Relaxed structures from a DFT study of the reaction N-H* + AlMe2(OiPr) → N-AlMe(OiPr)* + CH4 (first ligand exchange) on AlN(10-10), with one NH2 on each top Al and one H on each top N

They can include metastable forms and reference structures, such as a clean host or a free molecule. Learned potentials proposed many of the starting structures, and made any amorphous part.

A slab (Al49C4H45N60O), relaxed in r2SCAN+rVV10 with the first 72 atoms held:
159
Lattice="10.556 0 0 -4.6852 8.7729 0 0 0 32.5" pbc="T T F"
H 1.182 0.505 6
H 3.919 1.971 6
H 6.657 3.428 6
H -1.161 4.895 6
H 1.577 6.352 6
H 4.315 7.818 6
H 2.739 0.37 6.476
H 5.476 1.83 6.475
H 8.215 3.294 6.476
H 0.396 4.754 6.476
H 3.135 6.218 6.476
H 5.872 7.679 6.476
N 1.778 0.233 6.77
N 4.515 1.695 6.77
N 7.253 3.156 6.771
N -0.566 4.62 6.77
N 2.173 6.081 6.771
N 4.91 7.544 6.77
H 8.093 1.277 7.665
H 0.274 2.738 7.665
H 3.012 4.201 7.665
H 5.75 5.662 7.665
H -2.068 7.125 7.665
H 0.67 8.586 7.665
Al 1.391 0.721 8.49
Al 4.128 2.183 8.49
Al 6.866 3.645 8.49
Al -0.952 5.107 8.49
Al 1.786 6.569 8.49
Al 4.524 8.031 8.49
N 8.298 0.921 8.607
N 0.48 2.384 8.607
N 3.218 3.846 8.607
N 5.956 5.308 8.607
N -1.863 6.77 8.607
N 0.875 8.232 8.607
N 3.023 0.95 9.423
N 5.761 2.412 9.423
N -2.057 3.875 9.423
N 0.681 5.337 9.423
N 3.418 6.799 9.423
N -4.4 8.261 9.423
Al 6.633 0.752 9.457
Al 9.371 2.214 9.457
Al 1.553 3.676 9.457
Al 4.29 5.138 9.457
Al 7.028 6.6 9.457
Al -0.79 8.062 9.457
Al 0.003 0.001 11.213
N 6.924 0.212 11.232
Al 2.741 1.463 11.213
N -0.894 1.674 11.232
Al 5.479 2.925 11.213
N 1.843 3.136 11.232
Al -2.339 4.387 11.213
N 4.581 4.598 11.232
Al 0.398 5.849 11.213
N -3.237 6.06 11.232
Al 3.136 7.311 11.213
N -0.499 7.522 11.232
Al 5.278 0.001 12.131
N 1.648 0.213 12.116
Al 8.016 1.463 12.131
N 4.386 1.676 12.116
Al 0.198 2.925 12.131
N 7.124 3.138 12.116
Al 2.936 4.387 12.131
N -0.694 4.6 12.116
Al 5.673 5.849 12.131
N 2.043 6.062 12.116
Al -2.145 7.311 12.131
N 4.781 7.524 12.116
Al 1.377 0.735 13.909
N 8.294 0.945 13.92
Al 4.108 2.193 13.911
N 0.476 2.405 13.917
Al 6.842 3.653 13.91
N 3.213 3.866 13.919
Al -0.975 5.117 13.907
N 5.953 5.329 13.916
Al 1.765 6.579 13.902
N -1.867 6.793 13.921
Al 4.505 8.044 13.904
N 0.869 8.253 13.918
Al 6.643 0.736 14.817
N 3.02 0.949 14.823
Al -1.169 2.198 14.818
N 5.748 2.406 14.817
Al 1.568 3.648 14.818
N 8.486 3.868 14.807
Al 4.312 5.112 14.816
N 0.675 5.327 14.8
Al -3.514 6.578 14.819
N 3.414 6.788 14.793
Al -0.776 8.047 14.822
N -4.4 8.256 14.798
Al -0.004 0.032 16.565
N 6.917 0.222 16.601
Al 2.777 1.483 16.621
N -0.876 1.688 16.606
Al 5.452 2.907 16.617
N 1.851 3.125 16.61
Al 8.19 4.406 16.587
N 4.593 4.587 16.605
Al 0.382 5.878 16.571
N 7.303 6.059 16.61
Al 3.116 7.341 16.561
N -0.506 7.534 16.612
N 1.66 0.193 17.433
N 7.137 3.109 17.436
N -0.692 4.591 17.41
N 2.063 6.029 17.401
N 4.784 7.528 17.39
Al 8.042 1.434 17.522
Al 0.208 2.935 17.536
Al 2.949 4.374 17.481
Al 5.653 5.857 17.533
Al -2.137 7.273 17.533
Al 0.6 8.768 17.54
N 4.392 1.674 17.567
H -0.877 4.993 18.342
H 1.849 6.437 18.323
H 4.542 7.882 18.328
H 1.492 0.46 18.404
H 6.953 3.316 18.425
N 8.375 0.845 19.226
N -1.898 6.641 19.233
N 0.935 8.154 19.219
N 0.445 2.718 19.334
N 3.225 3.831 19.26
N 5.671 5.554 19.321
Al 4.193 2.143 19.418
H 9.246 1.204 19.603
H -2.707 6.12 19.563
H 2.304 3.734 19.696
H 3.767 4.563 19.725
H 1.79 8.323 19.727
H 0.935 1.998 19.846
H 5.864 4.67 19.775
H 0.317 7.574 19.763
H 7.659 1.066 19.907
H -0.206 3.16 19.969
H 5.72 6.309 19.992
H -1.602 7.232 19.997
O 5.747 2.665 20.072
H 2.377 0.356 20.239
C 3.1 1.056 20.668
H 8.237 2.946 20.77
H 3.758 0.448 21.299
H 2.534 1.704 21.348
H 7.429 4.409 21.349
C 6.196 2.63 21.416
C 7.545 3.335 21.518
H 6.326 1.577 21.719
H 5.045 4.328 22.085
H 4.236 2.772 22.349
C 5.199 3.282 22.368
H 7.983 3.193 22.508
H 5.574 3.261 23.393

A slab (Al49C4H45N60O), relaxed in r2SCAN+rVV10 with the first 72 atoms held:
159
Lattice="10.556 0 0 -4.6852 8.7729 0 0 0 32.5" pbc="T T F"
H 1.182 0.505 6
H 3.919 1.971 6
H 6.657 3.428 6
H -1.161 4.895 6
H 1.577 6.352 6
H 4.315 7.818 6
H 2.739 0.37 6.476
H 5.476 1.83 6.475
H 8.215 3.294 6.476
H 0.396 4.754 6.476
H 3.135 6.218 6.476
H 5.872 7.679 6.476
N 1.778 0.233 6.77
N 4.515 1.695 6.77
N 7.253 3.156 6.771
N -0.566 4.62 6.77
N 2.173 6.081 6.771
N 4.91 7.544 6.77
H 8.093 1.277 7.665
H 0.274 2.738 7.665
H 3.012 4.201 7.665
H 5.75 5.662 7.665
H -2.068 7.125 7.665
H 0.67 8.586 7.665
Al 1.391 0.721 8.49
Al 4.128 2.183 8.49
Al 6.866 3.645 8.49
Al -0.952 5.107 8.49
Al 1.786 6.569 8.49
Al 4.524 8.031 8.49
N 8.298 0.921 8.607
N 0.48 2.384 8.607
N 3.218 3.846 8.607
N 5.956 5.308 8.607
N -1.863 6.77 8.607
N 0.875 8.232 8.607
N 3.023 0.95 9.423
N 5.761 2.412 9.423
N -2.057 3.875 9.423
N 0.681 5.337 9.423
N 3.418 6.799 9.423
N -4.4 8.261 9.423
Al 6.633 0.752 9.457
Al 9.371 2.214 9.457
Al 1.553 3.676 9.457
Al 4.29 5.138 9.457
Al 7.028 6.6 9.457
Al -0.79 8.062 9.457
Al 0.003 0.001 11.213
N 6.924 0.212 11.232
Al 2.741 1.463 11.213
N -0.894 1.674 11.232
Al 5.479 2.925 11.213
N 1.843 3.136 11.232
Al -2.339 4.387 11.213
N 4.581 4.598 11.232
Al 0.398 5.849 11.213
N -3.237 6.06 11.232
Al 3.136 7.311 11.213
N -0.499 7.522 11.232
Al 5.278 0.001 12.131
N 1.648 0.213 12.116
Al 8.016 1.463 12.131
N 4.386 1.676 12.116
Al 0.198 2.925 12.131
N 7.124 3.138 12.116
Al 2.936 4.387 12.131
N -0.694 4.6 12.116
Al 5.673 5.849 12.131
N 2.043 6.062 12.116
Al -2.145 7.311 12.131
N 4.781 7.524 12.116
Al 1.378 0.736 13.909
N 8.293 0.945 13.922
Al 4.108 2.193 13.911
N 0.477 2.406 13.917
Al 6.841 3.654 13.909
N 3.214 3.866 13.92
Al -0.975 5.117 13.907
N 5.952 5.329 13.915
Al 1.765 6.579 13.902
N -1.866 6.794 13.921
Al 4.505 8.045 13.903
N 0.869 8.254 13.919
Al 6.642 0.735 14.819
N 3.019 0.949 14.827
Al -1.169 2.199 14.817
N 5.748 2.406 14.819
Al 1.569 3.649 14.818
N 8.485 3.867 14.804
Al 4.312 5.113 14.816
N 0.676 5.327 14.799
Al -3.515 6.58 14.816
N 3.413 6.788 14.794
Al -0.776 8.047 14.823
N -4.4 8.257 14.797
Al -0.002 0.033 16.565
N 6.915 0.221 16.605
Al 2.776 1.481 16.627
N -0.875 1.686 16.605
Al 5.453 2.911 16.616
N 1.855 3.125 16.61
Al 8.19 4.408 16.584
N 4.592 4.591 16.608
Al 0.381 5.878 16.57
N 7.3 6.061 16.605
Al 3.114 7.342 16.561
N -0.502 7.538 16.614
N 1.662 0.184 17.442
N 7.137 3.112 17.436
N -0.687 4.583 17.396
N 2.058 6.036 17.409
N 4.781 7.533 17.385
Al 5.285 0.003 17.55
Al 8.043 1.437 17.523
Al 0.21 2.934 17.533
Al 2.946 4.381 17.479
Al 5.654 5.866 17.53
Al -2.131 7.263 17.532
N 4.39 1.682 17.575
H -0.912 4.994 18.318
H 1.822 6.413 18.34
H 4.545 7.882 18.326
H 1.497 0.448 18.414
H 6.955 3.32 18.425
N 8.391 0.861 19.23
N -1.851 6.604 19.204
N 0.996 8.151 19.226
N 0.466 2.712 19.329
N 3.229 3.858 19.264
N 5.665 5.605 19.325
Al 4.211 2.191 19.415
H 9.278 1.2 19.589
H 1.936 8.315 19.57
H 2.309 3.762 19.703
H 3.772 4.599 19.715
H -2.643 6.252 19.726
H 0.957 1.984 19.827
H 5.911 4.742 19.793
H -1.114 6.883 19.83
H 7.689 1.109 19.917
H -0.188 3.139 19.973
H 5.695 6.377 19.976
H 0.368 8.22 20.012
O 5.769 2.706 20.065
H 2.628 0.199 20.236
C 3.186 1.038 20.664
H 8.25 2.96 20.816
H 2.477 1.634 21.252
H 7.45 4.447 21.34
H 3.859 0.587 21.404
C 6.189 2.69 21.419
C 7.545 3.376 21.537
H 6.3 1.641 21.744
H 5.051 4.415 22.043
H 4.206 2.878 22.297
C 5.178 3.37 22.337
H 7.957 3.252 22.541
H 5.525 3.349 23.373

A slab (Al49C4H45N60O), relaxed in r2SCAN+rVV10 with the first 72 atoms held:
159
Lattice="10.556 0 0 -4.6852 8.7729 0 0 0 32.5" pbc="T T F"
H 1.182 0.505 6
H 3.919 1.971 6
H 6.657 3.428 6
H -1.161 4.895 6
H 1.577 6.352 6
H 4.315 7.818 6
H 2.739 0.37 6.476
H 5.476 1.83 6.475
H 8.215 3.294 6.476
H 0.396 4.754 6.476
H 3.135 6.218 6.476
H 5.872 7.679 6.476
N 1.778 0.233 6.77
N 4.515 1.695 6.77
N 7.253 3.156 6.771
N -0.566 4.62 6.77
N 2.173 6.081 6.771
N 4.91 7.544 6.77
H 8.093 1.277 7.665
H 0.274 2.738 7.665
H 3.012 4.201 7.665
H 5.75 5.662 7.665
H -2.068 7.125 7.665
H 0.67 8.586 7.665
Al 1.391 0.721 8.49
Al 4.128 2.183 8.49
Al 6.866 3.645 8.49
Al -0.952 5.107 8.49
Al 1.786 6.569 8.49
Al 4.524 8.031 8.49
N 8.298 0.921 8.607
N 0.48 2.384 8.607
N 3.218 3.846 8.607
N 5.956 5.308 8.607
N -1.863 6.77 8.607
N 0.875 8.232 8.607
N 3.023 0.95 9.423
N 5.761 2.412 9.423
N -2.057 3.875 9.423
N 0.681 5.337 9.423
N 3.418 6.799 9.423
N -4.4 8.261 9.423
Al 6.633 0.752 9.457
Al 9.371 2.214 9.457
Al 1.553 3.676 9.457
Al 4.29 5.138 9.457
Al 7.028 6.6 9.457
Al -0.79 8.062 9.457
Al 0.003 0.001 11.213
N 6.924 0.212 11.232
Al 2.741 1.463 11.213
N -0.894 1.674 11.232
Al 5.479 2.925 11.213
N 1.843 3.136 11.232
Al -2.339 4.387 11.213
N 4.581 4.598 11.232
Al 0.398 5.849 11.213
N -3.237 6.06 11.232
Al 3.136 7.311 11.213
N -0.499 7.522 11.232
Al 5.278 0.001 12.131
N 1.648 0.213 12.116
Al 8.016 1.463 12.131
N 4.386 1.676 12.116
Al 0.198 2.925 12.131
N 7.124 3.138 12.116
Al 2.936 4.387 12.131
N -0.694 4.6 12.116
Al 5.673 5.849 12.131
N 2.043 6.062 12.116
Al -2.145 7.311 12.131
N 4.781 7.524 12.116
Al 1.377 0.735 13.907
N 8.293 0.944 13.922
Al 4.11 2.193 13.911
N 0.476 2.405 13.916
Al 6.841 3.652 13.91
N 3.213 3.865 13.919
Al -0.975 5.117 13.907
N 5.952 5.328 13.916
Al 1.765 6.58 13.901
N -1.866 6.793 13.921
Al 4.505 8.043 13.903
N 0.87 8.254 13.92
Al 6.644 0.735 14.821
N 3.02 0.948 14.823
Al -1.17 2.198 14.817
N 5.749 2.405 14.821
Al 1.567 3.649 14.816
N 8.486 3.867 14.807
Al 4.312 5.112 14.815
N 0.675 5.327 14.8
Al 7.042 6.577 14.819
N 3.412 6.787 14.792
Al -0.776 8.046 14.823
N -4.398 8.256 14.792
Al -0.007 0.029 16.56
N 6.913 0.221 16.61
Al 2.771 1.484 16.617
N -0.878 1.689 16.605
Al 5.455 2.905 16.621
N 1.847 3.128 16.61
Al 8.189 4.402 16.586
N 4.592 4.582 16.604
Al 0.383 5.881 16.569
N 7.305 6.054 16.61
Al 3.119 7.341 16.561
N -0.504 7.534 16.615
N 1.658 0.192 17.431
N 7.144 3.101 17.446
N -0.692 4.596 17.405
N 2.058 6.038 17.409
N 4.791 7.512 17.368
Al 5.275 0.002 17.547
Al 8.048 1.421 17.535
Al 0.201 2.938 17.532
Al 2.945 4.381 17.475
Al 5.653 5.852 17.531
Al -2.139 7.272 17.534
N 4.382 1.68 17.569
H -0.879 4.992 18.339
H 1.889 6.441 18.343
H 4.566 7.927 18.293
H 1.483 0.459 18.401
H 6.951 3.311 18.432
N 8.465 0.754 19.182
N -1.915 6.634 19.238
N 0.882 8.115 19.233
N 0.409 2.752 19.339
N 3.193 3.845 19.26
N 5.663 5.53 19.318
Al 4.133 2.157 19.408
H -2.711 6.079 19.542
H 0.232 7.425 19.591
H 9.173 1.235 19.72
H 2.263 3.742 19.678
H 3.729 4.575 19.733
H 7.768 0.376 19.805
H 5.845 4.643 19.771
H 0.808 1.994 19.872
H -0.197 3.281 19.953
H 5.719 6.281 19.992
H -1.676 7.245 20.007
H 1.151 8.707 20.007
O 5.705 2.594 20.063
H 2.294 0.385 20.227
H 8.196 2.897 20.63
C 3.044 1.058 20.654
H 3.688 0.421 21.271
H 2.507 1.714 21.35
H 7.418 4.339 21.308
C 6.214 2.541 21.381
C 7.555 3.261 21.432
H 6.383 1.485 21.659
H 5.052 4.195 22.131
H 4.301 2.614 22.414
H 8.054 3.091 22.389
C 5.249 3.15 22.392
H 5.676 3.127 23.397

A slab (Al49C4H45N60O), relaxed in r2SCAN+rVV10 with the first 72 atoms held:
159
Lattice="10.556 0 0 -4.6852 8.7729 0 0 0 32.5" pbc="T T F"
H 1.182 0.505 6
H 3.92 1.971 6
H 6.657 3.428 6
H -1.161 4.895 6
H 1.577 6.352 6
H 4.315 7.818 6
H 2.739 0.37 6.476
H 5.476 1.83 6.475
H 8.215 3.294 6.476
H 0.396 4.754 6.476
H 3.135 6.218 6.476
H 5.872 7.679 6.476
N 1.778 0.233 6.77
N 4.515 1.695 6.77
N 7.253 3.156 6.77
N -0.566 4.62 6.77
N 2.173 6.081 6.771
N 4.91 7.544 6.77
H 8.093 1.277 7.665
H 0.274 2.738 7.665
H 3.012 4.201 7.665
H 5.75 5.662 7.665
H -2.068 7.125 7.665
H 0.67 8.586 7.665
Al 1.391 0.721 8.49
Al 4.128 2.183 8.49
Al 6.866 3.645 8.49
Al -0.952 5.107 8.49
Al 1.786 6.569 8.49
Al 4.524 8.031 8.49
N 8.298 0.921 8.608
N 0.48 2.384 8.607
N 3.218 3.846 8.607
N 5.956 5.308 8.607
N -1.863 6.77 8.607
N 0.875 8.232 8.607
N 3.023 0.95 9.423
N 5.761 2.412 9.423
N -2.057 3.875 9.423
N 0.681 5.337 9.423
N 3.418 6.799 9.423
N -4.4 8.261 9.423
Al 6.633 0.752 9.457
Al 9.371 2.214 9.457
Al 1.553 3.676 9.457
Al 4.29 5.138 9.457
Al 7.028 6.6 9.457
Al -0.79 8.062 9.457
Al 0.003 0.001 11.213
N 6.924 0.212 11.232
Al 2.741 1.463 11.213
N -0.894 1.674 11.232
Al 5.479 2.925 11.213
N 1.844 3.136 11.232
Al -2.339 4.387 11.213
N 4.581 4.598 11.232
Al 0.398 5.849 11.213
N -3.237 6.06 11.232
Al 3.136 7.311 11.213
N -0.499 7.522 11.232
Al 5.278 0.001 12.131
N 1.648 0.214 12.116
Al 8.016 1.463 12.131
N 4.386 1.676 12.116
Al 0.198 2.925 12.131
N 7.124 3.138 12.116
Al 2.936 4.387 12.131
N -0.694 4.6 12.116
Al 5.673 5.849 12.131
N 2.043 6.062 12.116
Al -2.145 7.311 12.131
N 4.781 7.524 12.116
Al 1.378 0.736 13.91
N 8.293 0.945 13.921
Al 4.108 2.193 13.912
N 0.477 2.406 13.917
Al 6.841 3.653 13.91
N 3.214 3.866 13.92
Al -0.975 5.117 13.907
N 5.952 5.329 13.916
Al 1.765 6.579 13.902
N -1.866 6.794 13.921
Al 4.505 8.044 13.904
N 0.869 8.254 13.919
Al 6.642 0.735 14.819
N 3.019 0.948 14.827
Al -1.169 2.198 14.818
N 5.748 2.406 14.819
Al 1.569 3.648 14.819
N 8.485 3.867 14.804
Al 4.312 5.113 14.816
N 0.676 5.327 14.798
Al -3.515 6.579 14.816
N 3.413 6.788 14.795
Al -0.776 8.047 14.823
N -4.4 8.257 14.797
Al -0.002 0.032 16.566
N 6.915 0.22 16.605
Al 2.776 1.48 16.627
N -0.875 1.686 16.605
Al 5.453 2.911 16.617
N 1.855 3.124 16.611
Al 8.19 4.407 16.583
N 4.592 4.591 16.608
Al 0.381 5.878 16.57
N 7.301 6.061 16.604
Al 3.114 7.341 16.562
N -0.502 7.537 16.614
N 1.662 0.184 17.443
N 7.137 3.112 17.436
N -0.687 4.582 17.395
N 2.058 6.035 17.409
N 4.781 7.532 17.387
Al 8.043 1.436 17.523
Al 0.209 2.934 17.533
Al 2.945 4.381 17.48
Al 5.656 5.864 17.531
Al -2.131 7.262 17.533
Al 5.285 0.002 17.55
N 4.391 1.681 17.576
H -0.913 4.993 18.317
H 1.822 6.41 18.34
H 4.545 7.882 18.327
H 1.499 0.447 18.415
H 6.96 3.32 18.426
N 8.387 0.86 19.23
N -1.843 6.604 19.203
N 0.996 8.148 19.227
N 0.461 2.717 19.331
N 3.231 3.858 19.265
N 5.671 5.603 19.325
Al 4.21 2.19 19.416
H 9.269 1.209 19.593
H 1.938 8.31 19.565
H 2.313 3.763 19.707
H 3.777 4.598 19.714
H -2.631 6.267 19.74
H 0.938 1.985 19.835
H 5.923 4.743 19.794
H -1.093 6.882 19.816
H 7.678 1.111 19.909
H -0.193 3.155 19.967
H 5.691 6.375 19.977
H 0.372 8.234 20.015
O 5.77 2.697 20.073
H 2.622 0.201 20.237
C 3.181 1.039 20.664
H 8.248 2.866 20.929
H 2.473 1.638 21.249
H 7.473 4.403 21.326
H 3.852 0.588 21.407
C 6.15 2.696 21.439
C 7.522 3.343 21.588
H 6.219 1.651 21.788
H 5.054 4.47 22.006
H 4.146 2.967 22.243
C 5.133 3.424 22.314
H 7.878 3.263 22.617
H 5.441 3.401 23.362

A slab (Al49C4H45N60O), relaxed in r2SCAN+rVV10 with the first 72 atoms held:
159
Lattice="10.556 0 0 -4.6852 8.7729 0 0 0 32.5" pbc="T T F"
H 1.182 0.505 6
H 3.92 1.971 6
H 6.657 3.428 6
H -1.161 4.895 6
H 1.577 6.352 6
H 4.315 7.818 6
H 2.739 0.37 6.476
H 5.476 1.83 6.475
H 8.215 3.294 6.476
H 0.396 4.754 6.476
H 3.135 6.218 6.476
H 5.872 7.679 6.476
N 1.778 0.233 6.77
N 4.515 1.695 6.77
N 7.253 3.156 6.77
N -0.566 4.62 6.77
N 2.173 6.081 6.771
N 4.91 7.544 6.77
H 8.093 1.277 7.665
H 0.274 2.738 7.665
H 3.012 4.201 7.665
H 5.75 5.662 7.665
H -2.068 7.125 7.665
H 0.67 8.586 7.665
Al 1.391 0.721 8.49
Al 4.128 2.183 8.49
Al 6.866 3.645 8.49
Al -0.952 5.107 8.49
Al 1.786 6.569 8.49
Al 4.524 8.031 8.49
N 8.298 0.921 8.608
N 0.48 2.384 8.607
N 3.218 3.846 8.607
N 5.956 5.308 8.607
N -1.863 6.77 8.607
N 0.875 8.232 8.607
N 3.023 0.95 9.423
N 5.761 2.412 9.423
N -2.057 3.875 9.423
N 0.681 5.337 9.423
N 3.418 6.799 9.423
N -4.4 8.261 9.423
Al 6.633 0.752 9.457
Al 9.371 2.214 9.457
Al 1.553 3.676 9.457
Al 4.29 5.138 9.457
Al 7.028 6.6 9.457
Al -0.79 8.062 9.457
Al 0.003 0.001 11.213
N 6.924 0.212 11.232
Al 2.741 1.463 11.213
N -0.894 1.674 11.232
Al 5.479 2.925 11.213
N 1.844 3.136 11.232
Al -2.339 4.387 11.213
N 4.581 4.598 11.232
Al 0.398 5.849 11.213
N -3.237 6.06 11.232
Al 3.136 7.311 11.213
N -0.499 7.522 11.232
Al 5.278 0.001 12.131
N 1.648 0.214 12.116
Al 8.016 1.463 12.131
N 4.386 1.676 12.116
Al 0.198 2.925 12.131
N 7.124 3.138 12.116
Al 2.936 4.387 12.131
N -0.694 4.6 12.116
Al 5.673 5.849 12.131
N 2.043 6.062 12.116
Al -2.145 7.311 12.131
N 4.781 7.524 12.116
Al 1.369 0.731 13.911
N 8.296 0.945 13.918
Al 4.104 2.195 13.904
N 0.477 2.405 13.923
Al 6.846 3.657 13.904
N 3.211 3.868 13.92
Al -0.97 5.12 13.905
N 5.952 5.331 13.92
Al 1.766 6.579 13.907
N -1.868 6.793 13.917
Al 4.504 8.043 13.907
N 0.87 8.252 13.918
Al 6.648 0.729 14.811
N 3.016 0.946 14.807
Al -1.167 2.192 14.82
N 5.752 2.403 14.798
Al 1.569 3.655 14.83
N -2.06 3.866 14.801
Al 4.303 5.117 14.819
N 0.674 5.329 14.805
Al -3.512 6.583 14.82
N 3.415 6.794 14.805
Al -0.776 8.043 14.822
N 6.144 8.256 14.82
Al -0.006 0.017 16.606
N 6.935 0.216 16.598
Al 2.725 1.481 16.586
N 9.659 1.673 16.619
Al 5.46 2.949 16.568
N 1.844 3.133 16.624
Al -2.352 4.415 16.572
N 4.575 4.595 16.605
Al 0.385 5.877 16.583
N -3.234 6.067 16.605
Al 3.124 7.325 16.583
N -0.505 7.528 16.604
N 1.664 0.194 17.441
N 4.399 1.657 17.423
N 7.128 3.12 17.409
N -0.689 4.581 17.424
N 2.054 6.039 17.416
Al 8.007 1.463 17.486
Al 5.693 5.813 17.531
Al -2.135 7.292 17.55
N 4.788 7.498 17.461
Al 0.616 8.736 17.547
Al 0.206 2.91 17.554
Al 2.939 4.376 17.557
H 6.919 3.549 18.328
H 1.448 0.565 18.378
H 4.28 1.915 18.404
H -0.831 4.955 18.37
H 1.87 6.438 18.351
H 4.582 7.672 18.452
N 6.008 5.154 19.211
N 0.963 8.269 19.241
N 8.179 1.121 19.35
N 0.505 2.357 19.274
N 3.075 4.076 19.343
N -1.884 6.759 19.273
H 9.133 0.846 19.583
H 5.166 4.707 19.569
H -2.391 5.97 19.647
H 0.263 7.646 19.635
H 1.31 2.857 19.65
H 8.056 2.013 19.829
H 3.425 3.299 19.882
H 6.305 5.804 19.926
H -0.212 2.426 19.984
H 2.97 4.879 19.957
H -1.738 7.418 20.026
Al 2.324 8.649 20.378
O 3.374 7.241 20.529
H 5.924 7.957 20.772
H 4.655 5.879 21.322
C 4.233 6.861 21.583
H 6.073 1.848 21.721
C 5.391 7.843 21.723
H 9.705 0.054 22.027
C 6.572 0.91 22.002
H 6.111 7.511 22.476
H 7.432 1.189 22.62
H 5.874 0.386 22.663
H 2.639 6.007 22.756
C 3.481 6.688 22.897
H 3.095 7.642 23.256
H 4.135 6.269 23.665
